Relaxed structures: Nb8Ir

Films of Nb8Ir with (100) faces were cut to different thicknesses. Each has the bulk's composition, and bare surfaces. The in-plane lattice was held at the bulk's, and all atoms relaxed.

Nb8Ir (I4/mmm), relaxed in r2SCAN+SOC:
{"group": "I4/mmm", "cell": {"a": 9.762, "c": 3.301}, "sites": [["Ir", "2a", 0, 0, 0], ["Nb", "8h", 0.164, 0.164, 0.5], ["Nb", "8i", 0, 0.3303, 0]]}

The (100) surface of Nb8Ir (I4/mmm), 4.8 Å film, relaxed in r2SCAN:
9
Lattice="9.763 0 0 0 3.2985 0 0 0 16.2883" pbc="T T F"
Nb 3.366 0 6.672
Nb 6.397 0 6.672
Nb 0 0 6.759
Nb 1.717 1.649 8.144
Ir 4.881 1.649 8.144
Nb 8.046 1.649 8.144
Nb 0 0 9.529
Nb 3.366 0 9.617
Nb 6.397 0 9.617

The (100) surface of Nb8Ir (I4/mmm), 4.8 Å film, relaxed in PBEsol:
9
Lattice="9.686 0 0 0 3.269 0 0 0 16.2883" pbc="T T F"
Nb 3.334 0 6.669
Nb 6.352 0 6.669
Nb 0 0 6.762
Nb 1.705 1.634 8.144
Ir 4.843 1.634 8.144
Nb 7.981 1.634 8.144
Nb 0 0 9.526
Nb 3.334 0 9.62
Nb 6.352 0 9.62

The (100) surface of Nb8Ir (I4/mmm), 4.8 Å film, relaxed in r2SCAN+SOC:
9
Lattice="9.7617 0 0 0 3.3006 0 0 0 16.2883" pbc="T T F"
Nb 3.373 0 6.673
Nb 6.389 0 6.673
Nb 0 0 6.758
Nb 1.714 1.65 8.144
Ir 4.881 1.65 8.144
Nb 8.048 1.65 8.144
Nb 0 0 9.531
Nb 3.373 0 9.615
Nb 6.389 0 9.615

The (100) surface of Nb8Ir (I4/mmm), 9.7 Å film, relaxed in r2SCAN:
18
Lattice="9.763 0 0 0 3.2985 0 0 0 21.1313" pbc="T T F"
Nb 0 0 6.627
Nb 3.541 0 6.594
Nb 6.222 0 6.594
Nb 1.675 1.649 8.055
Nb 8.088 1.649 8.055
Ir 4.881 1.649 8.226
Nb 0 0 9.673
Nb 3.254 0 9.738
Nb 6.509 0 9.738
Nb 1.627 1.649 11.393
Nb 8.136 1.649 11.393
Nb 4.881 1.649 11.458
Ir 0 0 12.905
Nb 3.207 0 13.076
Nb 6.556 0 13.076
Nb 1.34 1.649 14.537
Nb 4.881 1.649 14.504
Nb 8.423 1.649 14.537

The (100) surface of Nb8Ir (I4/mmm), 9.7 Å film, relaxed in PBEsol:
18
Lattice="9.686 0 0 0 3.269 0 0 0 21.1313" pbc="T T F"
Nb 0 0 6.646
Nb 3.494 0 6.622
Nb 6.192 0 6.622
Nb 1.661 1.634 8.076
Nb 8.025 1.634 8.076
Ir 4.843 1.634 8.252
Nb 0 0 9.68
Nb 3.226 0 9.743
Nb 6.46 0 9.743
Nb 1.617 1.634 11.389
Nb 8.069 1.634 11.389
Nb 4.843 1.634 11.451
Ir 0 0 12.879
Nb 3.182 0 13.055
Nb 6.504 0 13.055
Nb 1.349 1.634 14.509
Nb 4.843 1.634 14.485
Nb 8.337 1.634 14.509

The (100) surface of Nb8Ir (I4/mmm), 9.7 Å film, relaxed in r2SCAN+SOC:
18
Lattice="9.7617 0 0 0 3.3006 0 0 0 21.1313" pbc="T T F"
Nb 0 0 6.63
Nb 3.541 0 6.595
Nb 6.22 0 6.595
Nb 1.676 1.65 8.055
Nb 8.086 1.65 8.055
Ir 4.881 1.65 8.229
Nb 0 0 9.675
Nb 3.255 0 9.737
Nb 6.507 0 9.737
Nb 1.626 1.65 11.394
Nb 8.135 1.65 11.394
Nb 4.881 1.65 11.457
Ir 0 0 12.903
Nb 3.205 0 13.076
Nb 6.557 0 13.076
Nb 1.34 1.65 14.536
Nb 4.881 1.65 14.501
Nb 8.422 1.65 14.536

The (100) surface of Nb8Ir (I4/mmm), 14.5 Å film, relaxed in r2SCAN:
27
Lattice="9.763 0 0 0 3.2985 0 0 0 25.9742" pbc="T T F"
Nb 0 0 6.625
Nb 3.524 0 6.568
Nb 6.239 0 6.568
Nb 1.673 1.649 8.035
Nb 8.09 1.649 8.035
Ir 4.881 1.649 8.172
Nb 0 0 9.682
Nb 3.253 0 9.714
Nb 6.51 0 9.714
Nb 1.598 1.649 11.388
Nb 4.881 1.649 11.354
Nb 8.165 1.649 11.388
Ir 0 0 12.987
Nb 3.221 0 12.987
Nb 6.542 0 12.987
Nb 1.598 1.649 14.587
Nb 4.881 1.649 14.621
Nb 8.165 1.649 14.587
Nb 0 0 16.292
Nb 3.253 0 16.26
Nb 6.51 0 16.26
Ir 4.881 1.649 17.802
Nb 1.673 1.649 17.939
Nb 8.09 1.649 17.939
Nb 0 0 19.349
Nb 3.524 0 19.406
Nb 6.239 0 19.406

The (100) surface of Nb8Ir (I4/mmm), 14.5 Å film, relaxed in PBEsol:
27
Lattice="9.686 0 0 0 3.269 0 0 0 25.9742" pbc="T T F"
Nb 3.473 0 6.616
Nb 6.213 0 6.616
Nb 0 0 6.665
Nb 1.658 1.634 8.08
Nb 8.028 1.634 8.08
Ir 4.843 1.634 8.212
Nb 0 0 9.719
Nb 3.229 0 9.737
Nb 6.457 0 9.737
Nb 1.588 1.634 11.4
Nb 4.843 1.634 11.369
Nb 8.098 1.634 11.4
Ir 0 0 12.987
Nb 3.194 0 12.987
Nb 6.492 0 12.987
Nb 1.588 1.634 14.575
Nb 4.843 1.634 14.605
Nb 8.098 1.634 14.575
Nb 3.229 0 16.237
Nb 6.457 0 16.237
Nb 0 0 16.255
Ir 4.843 1.634 17.762
Nb 1.658 1.634 17.894
Nb 8.028 1.634 17.894
Nb 0 0 19.309
Nb 3.473 0 19.358
Nb 6.213 0 19.358

The (100) surface of Nb8Ir (I4/mmm), 14.5 Å film, relaxed in r2SCAN+SOC:
27
Lattice="9.7617 0 0 0 3.3006 0 0 0 25.9742" pbc="T T F"
Nb 0 0 6.626
Nb 3.528 0 6.569
Nb 6.234 0 6.569
Nb 1.674 1.65 8.036
Nb 8.088 1.65 8.036
Ir 4.881 1.65 8.177
Nb 0 0 9.684
Nb 3.254 0 9.714
Nb 6.508 0 9.714
Nb 1.598 1.65 11.388
Nb 4.881 1.65 11.354
Nb 8.164 1.65 11.388
Ir 0 0 12.987
Nb 3.22 0 12.987
Nb 6.541 0 12.987
Nb 1.598 1.65 14.587
Nb 4.881 1.65 14.62
Nb 8.164 1.65 14.587
Nb 0 0 16.29
Nb 3.254 0 16.26
Nb 6.508 0 16.26
Ir 4.881 1.65 17.797
Nb 1.674 1.65 17.939
Nb 8.088 1.65 17.939
Nb 0 0 19.348
Nb 3.528 0 19.405
Nb 6.234 0 19.405

The (100) surface of Nb8Ir (I4/mmm), 19.4 Å film, relaxed in r2SCAN:
36
Lattice="9.763 0 0 0 3.2985 0 0 0 30.8172" pbc="T T F"
Nb 0 0 6.607
Nb 3.529 0 6.55
Nb 6.234 0 6.55
Nb 1.677 1.649 8.014
Nb 8.086 1.649 8.014
Ir 4.881 1.649 8.161
Nb 0 0 9.661
Nb 3.256 0 9.703
Nb 6.507 0 9.703
Nb 4.881 1.649 11.339
Nb 1.603 1.649 11.363
Nb 8.159 1.649 11.363
Ir 0 0 12.943
Nb 3.222 0 12.969
Nb 6.541 0 12.969
Nb 1.598 1.649 14.562
Nb 4.881 1.649 14.632
Nb 8.165 1.649 14.562
Nb 0 0 16.186
Nb 3.283 0 16.255
Nb 6.48 0 16.255
Nb 1.659 1.649 17.848
Nb 8.104 1.649 17.848
Ir 4.881 1.649 17.874
Nb 0 0 19.478
Nb 3.278 0 19.454
Nb 6.485 0 19.454
Nb 1.626 1.649 21.114
Nb 8.137 1.649 21.114
Nb 4.881 1.649 21.156
Ir 0 0 22.656
Nb 3.205 0 22.804
Nb 6.558 0 22.804
Nb 4.881 1.649 24.21
Nb 1.352 1.649 24.267
Nb 8.411 1.649 24.267

The (100) surface of Nb8Ir (I4/mmm), 19.4 Å film, relaxed in PBEsol:
36
Lattice="9.686 0 0 0 3.269 0 0 0 30.8172" pbc="T T F"
Nb 3.472 0 6.62
Nb 6.214 0 6.62
Nb 0 0 6.667
Nb 1.663 1.634 8.078
Nb 8.023 1.634 8.078
Ir 4.843 1.634 8.221
Nb 0 0 9.714
Nb 3.23 0 9.749
Nb 6.456 0 9.749
Nb 1.591 1.634 11.396
Nb 4.843 1.634 11.374
Nb 8.095 1.634 11.396
Ir 0 0 12.965
Nb 3.196 0 12.987
Nb 6.49 0 12.987
Nb 1.586 1.634 14.572
Nb 4.843 1.634 14.637
Nb 8.1 1.634 14.572
Nb 0 0 16.18
Nb 3.257 0 16.245
Nb 6.429 0 16.245
Nb 1.647 1.634 17.83
Nb 8.039 1.634 17.83
Ir 4.843 1.634 17.852
Nb 0 0 19.443
Nb 3.252 0 19.421
Nb 6.434 0 19.421
Nb 1.613 1.634 21.068
Nb 4.843 1.634 21.103
Nb 8.073 1.634 21.068
Ir 0 0 22.596
Nb 3.18 0 22.74
Nb 6.506 0 22.74
Nb 1.371 1.634 24.197
Nb 4.843 1.634 24.15
Nb 8.315 1.634 24.197

The (100) surface of Nb8Ir (I4/mmm), 19.4 Å film, relaxed in r2SCAN+SOC:
36
Lattice="9.7617 0 0 0 3.3006 0 0 0 30.8172" pbc="T T F"
Nb 0 0 6.609
Nb 3.53 0 6.552
Nb 6.231 0 6.552
Nb 1.677 1.65 8.014
Nb 8.085 1.65 8.014
Ir 4.881 1.65 8.163
Nb 0 0 9.661
Nb 3.255 0 9.702
Nb 6.506 0 9.702
Nb 4.881 1.65 11.338
Nb 1.603 1.65 11.364
Nb 8.159 1.65 11.364
Ir 0 0 12.944
Nb 3.222 0 12.969
Nb 6.54 0 12.969
Nb 1.598 1.65 14.562
Nb 4.881 1.65 14.63
Nb 8.164 1.65 14.562
Nb 0 0 16.187
Nb 3.283 0 16.255
Nb 6.479 0 16.255
Nb 1.659 1.65 17.848
Nb 8.103 1.65 17.848
Ir 4.881 1.65 17.873
Nb 0 0 19.479
Nb 3.278 0 19.453
Nb 6.484 0 19.453
Nb 1.625 1.65 21.115
Nb 8.136 1.65 21.115
Nb 4.881 1.65 21.156
Ir 0 0 22.654
Nb 3.204 0 22.803
Nb 6.558 0 22.803
Nb 4.881 1.65 24.208
Nb 1.35 1.65 24.265
Nb 8.411 1.65 24.265
